Relaxed point defects in ScMg7 (P-43m)

Each is one defect in a periodic cell, named by the atoms that it adds and removes. Nearby atoms may have rearranged, and its site needn't be the most stable one. Unless it was free, the lattice is the bulk crystal's, which may come from another functional.

One interstitial H atom (HMg28Sc4), relaxed in r2SCAN with the lattice free:
33
Lattice="9.0087 0 0 0 9.0087 0 0 0 9.0087" pbc="T T T"
Sc 1.151 1.15 1.139
Mg 5.642 1.131 1.121
Mg 3.403 3.402 1.142
Mg 7.88 3.369 1.121
Mg 1.133 5.641 1.121
Mg 5.61 5.608 1.142
Mg 3.371 7.878 1.121
Sc 7.862 7.86 1.139
Mg 7.88 1.131 3.358
Mg 3.403 1.152 3.391
Mg 1.154 3.402 3.391
Mg 5.611 3.401 3.39
Mg 3.403 5.609 3.39
Mg 7.859 5.608 3.391
Mg 1.133 7.878 3.358
Mg 5.61 7.858 3.391
Mg 1.133 1.131 5.63
Mg 5.61 1.152 5.597
Mg 3.403 3.401 5.598
Mg 7.859 3.402 5.597
Mg 1.154 5.608 5.597
Mg 5.611 5.609 5.598
Mg 3.403 7.858 5.597
Mg 7.88 7.878 5.63
Sc 7.862 1.15 7.849
Mg 5.61 3.402 7.847
Mg 3.403 5.608 7.847
Sc 1.151 7.86 7.849
Mg 3.371 1.131 7.868
Mg 1.133 3.369 7.868
Mg 7.88 5.641 7.868
Mg 5.642 7.878 7.868
H 0.002 0.001 8.999
